Relaxed structures: Fm-3m RbBr(110) on Pmc21 ScAlN2(110) [wurtzite (10-10)]

1 cell of RbBr(110) on 1 of ScAlN2(110), with [1-10] along [001]; the film is strained by +1.8% and −1.1% in the plane and −1.0% along its normal. The learned potential PET-MAD placed the film on the substrate, for up to three pairs of terminations. DFT then relaxed up to 6 Å on each side of the interface, with the rest of the substrate held and the rest of the film rigid, and the same atoms of each slab alone.

The interface (14 Al, 8 Br, 28 N, 8 Rb and 14 Sc atoms), relaxed in r2SCAN+rVV10:
72
Lattice="4.9339 0 0 0 6.7844 0 0 0 51.2" pbc="T T F"
Sc 2.516 4.677 6.694
N 4.404 1.122 6.811
N 4.497 4.73 6.853
Al 2.668 1.223 7.175
N 1.935 6.409 7.626
Sc 4.923 2.88 7.684
Al 0.035 6.357 7.659
N 2.164 2.896 7.788
N 4.607 6.376 9.622
N 4.436 2.754 9.712
Al 2.566 2.873 9.706
Sc 2.455 6.293 9.654
N 1.969 1.298 10.516
Al 0.078 1.21 10.586
Sc 4.924 4.517 10.628
N 2.157 4.477 10.673
Sc 2.464 1.184 12.514
N 4.626 1.225 12.49
N 4.437 4.391 12.617
Al 2.559 4.495 12.559
N 1.97 2.951 13.426
Al 0.092 2.847 13.484
Sc 4.931 6.158 13.53
N 2.159 6.117 13.553
Sc 2.464 2.81 15.41
N 4.626 2.852 15.387
N 4.437 6.018 15.513
Al 2.559 6.121 15.455
N 1.97 4.577 16.323
N 2.159 0.959 16.449
Sc 4.931 1 16.426
Al 0.092 4.473 16.381
Sc 2.464 4.436 18.306
N 4.626 4.478 18.283
N 4.437 0.86 18.41
Al 2.559 0.963 18.352
N 1.97 6.203 19.219
N 2.159 2.585 19.346
Sc 4.931 2.627 19.322
Al 0.092 6.1 19.277
Al 2.551 2.595 21.247
Sc 2.447 6.073 21.214
N 4.615 6.111 21.162
N 4.445 2.523 21.32
Al 0.1 0.937 22.121
N 1.973 1.054 22.118
N 2.13 4.204 22.208
Sc 4.91 4.31 22.215
N 4.614 0.914 24.013
Sc 2.459 0.905 24.147
Al 2.494 4.231 24.142
N 4.383 4.169 24.255
Al 0.203 2.566 24.635
N 2.007 5.845 24.919
N 1.931 2.685 25.049
Sc 0.043 5.964 25.176
Rb 3.073 3.49 27.542
Br 4.204 0.04 27.662
Rb 1.433 0.084 30.129
Br 1.034 3.475 30.128
Br 3.709 0.094 32.554
Rb 3.709 3.487 32.554
Rb 1.242 0.094 34.954
Br 1.242 3.487 34.954
Br 3.709 0.094 37.355
Rb 3.709 3.487 37.355
Rb 1.242 0.094 39.755
Br 1.242 3.487 39.755
Br 3.705 0.099 42.202
Rb 3.715 3.49 42.192
Rb 1.237 0.091 44.48
Br 1.254 3.485 44.486

The strained slab of Fm-3m RbBr(110) alone (8 Br and 8 Rb atoms), relaxed in r2SCAN+rVV10:
16
Lattice="4.9339 0 0 0 6.7844 0 0 0 30.24" pbc="T T F"
Br 3.713 0.096 6.78
Rb 3.692 3.487 6.818
Rb 1.242 0.103 9.076
Br 1.226 3.495 9.098
Br 3.695 0.104 11.528
Rb 3.695 3.496 11.528
Rb 1.228 0.104 13.928
Br 1.228 3.496 13.928
Br 3.695 0.104 16.328
Rb 3.695 3.496 16.328
Rb 1.228 0.104 18.729
Br 1.228 3.496 18.729
Br 3.691 0.108 21.175
Rb 3.701 3.499 21.165
Rb 1.223 0.101 23.453
Br 1.24 3.494 23.46
